Relaxed surfaces of Rb4SbBi3F16 (P1)

Miller indices refer to the conventional cell with roughly a = 7.7 Å, b = 15.6 Å, c = 7.8 Å, alpha = 90.0°, beta = 120.5°, gamma = 90.0°. A slab's termination, or an adsorbate's site, needn't be the most stable one. Unless it was free, the lattice is the bulk crystal's, which may come from another functional.

A (100) slab (12 Bi, 64 F, 16 Rb and 4 Sb atoms), relaxed in PBEsol with the first 32 atoms held:
96
Lattice="7.7291 0 0 -0.3877 15.6257 0 0 0 28.766" pbc="T T F"
Rb 5.839 4.755 12.528
Rb 1.979 4.694 12.58
Bi 3.754 0.908 12.721
Bi 7.616 0.909 12.71
Sb 6.028 8.763 12.699
Bi 2.101 8.715 12.838
Rb -0.029 12.596 12.922
Rb 3.827 12.562 12.93
F 3.502 7.056 13.516
F 7.391 7.239 13.489
F 0.003 2.906 13.675
F 3.897 2.905 13.678
F 3.615 9.909 13.736
F 7.326 9.926 13.72
F 5.953 0.841 14.259
F 2.103 0.859 14.273
F -0.246 14.782 14.51
F 3.605 14.767 14.493
F 1.539 5.7 15.017
F 5.508 5.733 15.058
F 1.818 12.714 15.092
F 5.695 12.724 15.079
F 1.532 8.594 15.217
F 5.445 8.371 15.381
Rb 5.738 3.028 15.843
Rb 1.835 3.064 15.839
Sb 4.082 6.835 15.956
Bi 0.116 6.939 16.018
Bi 1.954 14.713 16.047
Bi 5.818 14.717 16.054
Rb -0.111 10.911 16.227
Rb 3.804 10.893 16.205
F 0.025 14.949 8.124
F 3.889 14.945 8.132
F 5.349 5.535 8.313
F 1.606 5.536 8.363
F 5.14 8.41 8.653
F 2.075 12.56 8.704
F 5.953 12.551 8.728
F 1.458 8.177 8.76
Rb 5.662 2.903 9.337
Sb 0.248 6.614 9.347
Rb 1.869 2.827 9.364
Rb 0.151 10.742 9.399
Rb 3.986 10.782 9.45
Bi 4.042 6.759 9.461
Bi 2.247 14.533 9.496
Bi 6.118 14.536 9.491
F -0.055 4.684 10.238
F -0.019 0.922 10.296
F 3.829 0.929 10.296
F 0.051 13.512 10.418
F 3.904 13.516 10.432
F 3.808 4.679 10.465
F 1.497 6.688 10.894
F 5.62 6.815 10.892
F 3.528 8.528 11.147
F 7.48 8.705 11.295
F 5.722 10.602 11.745
F 1.847 10.687 11.837
F 2.002 2.02 11.909
F 5.88 2.026 11.888
F 1.971 14.807 11.927
F 5.851 14.795 11.917
F 3.78 4.95 16.846
F 3.636 0.854 16.869
F 7.487 0.857 16.865
F -0.17 13.61 16.871
F 3.693 13.598 16.856
F 7.576 4.999 17.041
F 5.42 6.932 17.522
F 1.639 7.086 17.605
F 7.37 8.801 17.788
F 3.566 8.878 17.885
F 1.63 2.138 18.355
F 5.512 2.146 18.372
F 1.862 10.819 18.417
F 5.692 10.942 18.368
F 1.863 14.663 18.478
F 5.716 14.662 18.474
Bi 3.295 1.128 19.29
Bi 7.17 1.113 19.302
Sb 2.164 8.851 19.295
Bi 5.908 8.858 19.334
Rb 5.353 4.87 19.405
Rb 1.434 4.951 19.448
Rb -0.041 12.689 19.415
Rb 3.838 12.752 19.396
F 3.334 7.281 19.944
F 6.99 7.12 20.027
F 3.407 3.104 20.098
F 7.306 3.071 20.138
F 3.505 9.935 20.351
F 7.237 10.027 20.473
F 5.501 0.646 20.627
F 1.637 0.652 20.626

A (100) slab (12 Bi, 64 F, 16 Rb and 4 Sb atoms), relaxed in PBEsol with the first 33 atoms held:
96
Lattice="7.7291 0 0 -0.3877 15.6257 0 0 0 28.7639" pbc="T T F"
F 5.445 8.371 12.127
Rb 5.738 3.028 12.59
Rb 1.835 3.064 12.586
Sb 4.082 6.835 12.702
Bi 0.116 6.939 12.764
Bi 1.954 14.713 12.794
Bi 5.818 14.717 12.8
Rb -0.111 10.911 12.974
Rb 3.804 10.893 12.951
F 3.844 0.768 13.553
F 7.688 0.782 13.554
F 3.788 4.907 13.606
F -0.199 13.619 13.67
F 3.669 13.609 13.653
F -0.123 4.941 13.769
F 5.433 6.885 14.256
F 1.699 7.012 14.271
F 7.388 8.699 14.493
F 3.591 8.808 14.633
F 1.802 10.712 15.036
F 1.967 2.078 15.132
F 5.822 2.072 15.147
F 5.639 10.805 15.148
F 1.804 14.912 15.246
F 5.656 14.917 15.252
Rb 1.898 4.823 15.817
Rb 5.767 4.762 15.869
Bi 3.675 0.977 15.999
Bi 7.542 0.976 16.011
Sb 2.087 8.831 15.988
Bi 5.889 8.782 16.128
Rb -0.114 12.63 16.219
Rb 3.759 12.663 16.211
F 3.402 8.377 7.941
F -0.133 8.697 8.081
F 2.118 2 8.44
F 5.991 2.021 8.431
F 5.791 10.673 8.604
F 1.993 14.863 8.872
F 5.856 14.879 8.857
F 1.867 10.785 8.964
Rb 1.916 4.732 9.327
Rb 5.733 4.814 9.349
Sb 6.081 8.821 9.364
Rb -0.02 12.632 9.448
Rb 3.883 12.571 9.447
Bi 3.651 0.905 9.505
Bi 7.51 0.924 9.498
Bi 2.173 8.752 9.591
F 7.383 7.115 10.18
F 3.552 6.86 10.286
F -0.045 2.999 10.391
F 3.849 2.993 10.389
F 3.807 9.804 10.461
F 7.271 9.861 10.538
F 5.96 0.941 11.006
F 2.11 0.956 11.017
F 3.613 14.838 11.232
F -0.244 14.855 11.244
F 1.515 5.657 11.752
F 5.535 5.709 11.846
F 1.817 12.758 11.823
F 5.695 12.768 11.797
F 1.546 8.593 12.025
F 7.3 7.18 16.828
F 3.48 7.345 16.751
F -0.045 2.932 16.977
F 3.793 2.934 16.979
F 3.353 10.039 17.004
F 7.426 10.012 16.994
F 1.984 0.845 17.542
F 5.863 0.861 17.557
F 7.349 14.74 17.778
F 3.496 14.754 17.791
F 5.398 5.84 18.281
F 1.588 5.962 18.253
F 1.73 12.71 18.399
F 5.583 12.71 18.407
F 5.335 8.853 18.49
F 1.524 8.663 18.866
Sb 0.21 6.918 19.327
Bi 3.925 6.924 19.318
Bi 1.933 14.78 19.293
Bi 5.805 14.783 19.295
Rb 1.747 3.066 19.36
Rb 5.598 3.125 19.352
Rb 3.602 10.935 19.491
Rb 7.447 10.857 19.473
F 3.592 0.824 19.93
F 7.489 0.814 19.923
F 7.577 4.985 19.885
F 3.643 4.927 20.031
F 3.451 13.685 20.365
F 7.321 13.676 20.354
F 1.577 6.892 20.773
F 5.252 7.319 20.875

A (10-1) slab (12 Bi, 64 F, 16 Rb and 4 Sb atoms), relaxed in PBEsol with the first 42 atoms held:
96
Lattice="7.5609 0 0 -0.0545 15.6304 0 0 0 29.8101" pbc="T T F"
F 1.037 8.912 12.311
F 5.326 12.849 12.361
F 5.059 5.843 12.714
Bi 6.239 14.847 12.678
F 5.254 8.737 12.759
Rb 5.895 3.203 12.927
Rb 2.521 12.767 12.873
Bi 2.191 1.085 13.09
F 3.102 3.081 13.431
F 2.809 7.42 13.54
F 3.001 10.109 13.654
F 7.32 7.159 13.805
F 3.806 14.962 13.809
F 0.506 10.858 14.02
F 0.726 15.057 14.033
F 0.594 2.223 14.11
Sb 1.456 8.973 14.29
Bi 5.223 7.117 14.42
Rb 1.178 4.97 14.454
Rb 5.326 11.094 14.637
F 5.908 13.806 15.004
F 5.772 0.968 15.085
F 5.954 5.129 15.173
F 2.698 1.06 15.307
F 6.505 8.893 15.645
F 3.385 12.948 15.686
F 3.21 5.963 15.987
Bi 4.308 14.94 16.025
F 3.482 8.603 16.147
Rb 3.981 3.256 16.24
Rb 0.588 12.822 16.229
Bi 0.266 1.173 16.438
F 1.183 3.168 16.75
F 0.883 7.327 16.922
F 1.155 10.178 16.873
F 1.849 15.037 17.157
F 5.305 7.124 17.256
F 6.214 11.041 17.441
F 6.35 15.152 17.39
F 6.228 2.306 17.47
Sb 3.283 7.101 17.647
Bi 7.17 9.016 17.759
F 6.912 0.14 8.087
Rb 0.978 10.571 8.067
F 1.95 13.523 8.172
F 2.094 0.781 8.625
F 3.002 9.007 8.68
F 7.01 12.805 8.927
F 7.194 5.785 9.052
Rb 0.144 2.993 9.315
Bi 0.549 14.631 9.34
Rb 4.282 12.659 9.401
F 7.435 8.564 9.55
Bi 4.002 0.916 9.856
F 5.035 2.851 9.876
F 4.798 7.252 10.141
F 5.005 10.237 10.142
F 1.74 6.958 10.424
F 5.719 14.895 10.488
F 2.35 10.983 10.581
Sb 7.281 6.878 10.679
Bi 3.473 8.91 10.713
F 2.533 2.159 10.841
Rb 3.357 4.931 10.845
F 2.761 14.974 10.922
Rb 7.189 10.924 11.324
F 0.35 4.831 11.511
F 0.24 13.668 11.733
F 0.154 0.861 11.758
F 4.622 1.035 11.991
Rb 6.937 4.997 17.674
Rb 3.377 11.135 18.013
F 3.645 1.135 18.32
F 3.922 13.857 18.333
F 3.788 5.213 18.466
F 0.73 1.112 18.742
F 1.358 13.19 19.2
Bi 2.446 15.113 19.272
F 1.608 8.907 19.356
F 7.377 6.926 19.664
Rb 6.243 13.207 19.708
Bi 5.841 1.506 19.818
Rb 1.969 3.391 19.77
F 4.81 8.453 19.948
F 6.814 3.479 20.064
F 4.548 11.068 20.522
F 4.415 15.315 20.519
F 6.978 9.791 20.659
F 4.359 2.659 20.874
F 2.147 6.142 20.931
Rb 5.021 5.413 21.012
Bi 0.977 7.912 21.139
F 7.088 0.753 21.32
Sb 5.099 9.46 21.608
F 3.088 8.791 21.899
F 6.283 7.627 22.129

A (01-1) slab (12 Bi, 64 F, 16 Rb and 4 Sb atoms), relaxed in PBEsol with the first 37 atoms held:
96
Lattice="7.6387 0 0 3.6493 16.8743 0 0 0 28.7747" pbc="T T F"
F 1.419 3.096 12.071
F 5.525 9.236 12.207
F 7.665 0.714 12.448
Rb 6.174 2.967 12.67
Sb 6.812 7.105 12.665
F 5.753 15.713 12.803
F 4.394 0.439 12.873
Rb 3.976 13.168 12.976
F 4.875 6.89 13.213
F 10.115 15.417 13.255
Sb 2.95 8.92 13.408
F 1.768 7.161 13.64
F 8.698 13.049 13.629
F 7.027 5.417 13.753
Bi 7.935 15.126 13.799
Rb 6.727 10.917 13.926
F 2.06 1.33 14.081
F 4.277 4.279 14.341
F 3.859 10.637 14.329
F 9.074 9.647 14.518
F 6.772 7.932 14.694
F 6.08 13.568 14.673
Rb 1.394 3.944 14.825
Bi 3.857 16.656 14.96
F 7.082 1.857 15.136
F 3.584 8.148 15.21
F 9.314 16.359 15.5
Rb 4.191 1.749 15.745
Bi 4.97 5.894 15.765
F 3.748 14.469 15.89
F 6.037 16.065 15.947
Rb 9.605 11.938 16.086
F 2.795 5.789 16.198
F 8.116 14.191 16.309
Bi 8.701 7.595 16.385
F 7.3 5.749 16.505
F 6.717 11.808 16.669
F 8.059 7.423 7.888
F 2.623 2.862 8.271
F 5.537 3.872 8.403
Rb 5.487 6.515 8.457
F 9.558 16.284 8.694
Bi 4.505 1.986 8.797
F 7.608 10.497 9.159
Rb 8.132 3.938 9.511
F 3.884 8.585 9.458
Bi 8.896 8.565 9.512
Rb 5.971 14.645 9.875
F 3.664 0.266 10.003
F 6.333 1.776 10.132
F 6.789 8.207 10.117
F 4.475 16.787 10.176
Bi 5.398 10.138 10.265
F 1.491 6.639 10.416
F 3.245 14.332 10.517
F 3.942 2.855 10.642
Bi 10.024 16.328 10.765
Rb 8.887 12.272 10.893
F 3.573 10.985 11.017
F 6.145 5.693 11.231
F 6.148 11.963 11.249
F 8.799 9.365 11.632
F 8.097 14.794 11.559
Rb 3.25 5.196 11.932
Bi 2.206 0.979 11.96
F 5.027 4.127 16.913
Bi 5.93 13.909 16.886
F 0.073 0.118 17.106
Rb 4.669 9.709 17.234
F 9.583 9.421 17.251
F 1.925 2.896 17.475
F 7.089 8.489 17.522
F 4.821 6.852 17.772
F 4.169 12.277 17.886
Rb 6.848 2.586 18.063
Bi 9.407 15.428 18.05
F 4.917 0.555 18.179
F 1.53 6.893 18.346
F 7.296 14.997 18.567
F 9.438 13.125 18.662
F 4.415 14.733 18.718
Rb 2.232 0.391 19.038
Sb 2.521 4.449 18.988
Rb 7.838 10.769 19.275
F 8.244 4.357 19.405
Sb 6.576 7.107 19.506
F 5.513 8.781 19.604
Bi 3.718 12.911 19.886
F 2.853 2.818 20.039
F 2.97 10.903 20.072
F 5.739 12.313 20.056
F 9.809 15.507 20.103
F 7.857 8.207 20.577
F 2.627 5.43 20.722
Rb 3.001 8.058 20.705
F 5.492 6.636 21.074

A (010) slab (6 Bi, 32 F, 8 Rb and 2 Sb atoms), relaxed in PBEsol with the first 17 atoms held:
48
Lattice="7.5609 0 0 -3.6886 6.6891 0 0 0 29.8393" pbc="T T F"
Bi 6.063 0.737 11.925
Bi 0.45 4.077 11.923
F -1.149 3.016 13.029
F 0.778 6.376 13.035
F 6.974 0.343 13.912
F 1.367 3.711 13.91
Rb 2.206 0.844 14.047
Rb 4.164 4.219 14.011
Rb -0.528 2.592 15.711
Rb 1.362 5.959 15.773
F 4.084 2.013 15.88
F -1.423 5.236 15.912
F 1.37 0.985 16.691
F 3.394 4.4 16.725
Sb 3.466 2.71 17.817
F 5.489 3.101 17.851
Bi -2.154 5.935 17.92
Rb 6.474 1.047 8.122
Rb 0.85 4.39 8.114
F 1.497 1.734 8.179
F 3.432 5.084 8.18
F 4.17 2.276 8.858
F -1.45 5.619 8.863
Bi 2.603 1.239 10.001
Bi 4.541 4.584 10.001
F 0.214 0.091 10.196
F -0.904 3.18 10.169
F 2.142 3.434 10.191
F 1.028 6.528 10.17
F 4.06 2.086 11.701
F -1.577 5.416 11.712
F 2.901 5.227 11.837
F 0.983 1.886 11.852
F -0.06 6.561 17.974
F 1.105 3.399 18.119
F 6.736 0.072 18.31
F 3.688 4.114 19.424
F -0.845 4.659 19.604
F 1.579 0.801 19.673
F 4.951 1.301 19.703
Bi -0.235 2.544 19.786
Sb 1.614 6 19.829
F 1.25 3.368 21.051
F 3.092 6.557 21.071
F 0.467 6.342 21.538
F -1.407 2.928 21.635
Rb 3.552 2.284 21.685
Rb -2.062 5.533 21.754

A (011) slab (12 Bi, 64 F, 16 Rb and 4 Sb atoms), relaxed in PBEsol with the first 34 atoms held:
96
Lattice="7.6387 0 0 3.3126 17.0684 0 0 0 28.0566" pbc="T T F"
F 2.795 7.072 11.925
F 4.129 15.661 12.027
F 7.3 7.264 12.167
Rb 1.394 4.802 12.295
F 4.813 8.979 12.289
Bi 2.208 0.667 12.353
Bi 9.583 15.835 12.634
F 9.176 9.267 12.734
Rb 2.74 11.671 12.722
F 7.665 0.847 12.962
F 7.51 11.766 13.203
F 4.394 0.961 13.455
Rb 5.617 13.933 13.491
F 4.968 6.46 13.643
F 2.06 2.449 13.655
Sb 6.601 9.91 13.796
F 7.082 3.573 14.011
F 5.086 11.213 14.046
F 10.368 14.261 13.99
F 7.756 15.39 14.365
Rb 4.191 3.935 14.513
Sb 2.824 8.113 14.583
F 5.417 16.866 14.557
F 2.173 6.09 14.68
F 8.526 8.358 15.119
F 9.778 16.984 15.083
F 5.419 8.853 15.221
Rb 6.994 6.163 15.348
Bi 7.847 2.002 15.379
F 2.784 10.146 15.4
F 7.235 10.667 15.604
Bi 4.285 0.104 15.671
Rb 8.426 13.072 15.755
F 5.665 2.184 15.968
F 1.243 4.054 7.947
F 3.597 0.885 7.994
F 3.306 15.678 8.09
Rb 0.668 1.264 8.209
Sb 7.152 5.154 8.237
F 6.277 3.259 8.443
F 3.664 12.796 8.479
F 8.14 6.942 8.881
F 6.251 14.43 8.927
Rb 3.596 3.619 9.077
F 5.386 5.823 9.181
Rb 4.597 10.38 9.373
Bi 7.515 16.507 9.446
Bi 4.138 14.454 9.659
F 3.572 8.012 9.821
F 5.414 16.686 9.951
F 7.56 4.757 10.128
F 2.045 10.435 10.292
Rb 7.663 12.343 10.299
F 7.071 9.63 10.398
F 9.632 16.848 10.534
F 4.045 1.207 10.665
Bi 8.891 8.421 10.689
F 1.446 2.196 10.991
F 4.977 12.768 11.031
F 9.657 14.1 11.251
Rb 6.268 2.633 11.395
Bi 4.944 6.894 11.446
F 4.274 4.71 11.615
F 7.338 15.643 11.583
F 5.686 13.013 16.345
Rb 3.75 15.249 16.388
F 2.405 2.312 16.459
F 2.979 7.779 16.642
F 7.672 3.693 16.846
Bi 4.939 10.962 16.832
F 8.423 15.626 17.032
F 5.019 4.947 17.116
F 2.998 12.672 17.318
F 0.236 0.794 17.408
F 5.887 16.715 17.369
Rb 2.167 5.279 17.626
Bi 8.751 9.309 17.64
F 7.902 7.286 17.691
F 6.435 9.722 17.949
F 3.343 10.036 18.193
Bi 5.718 3.305 18.4
F 8.64 11.583 18.401
F 4.437 1.114 18.593
Bi 2.1 1.431 18.625
F 5.044 11.939 18.781
Rb 6.406 14.432 18.904
Rb 5.481 7.361 18.955
F 3.627 3.555 19.141
F 3.709 14.251 19.233
Sb 2.729 12.469 19.311
F 7.632 2.302 19.505
F 8.888 8.886 19.645
F 8.919 13.833 19.646
Rb 9.851 16.627 19.583
F 6.197 4.894 19.675
F 5.06 16.867 19.954
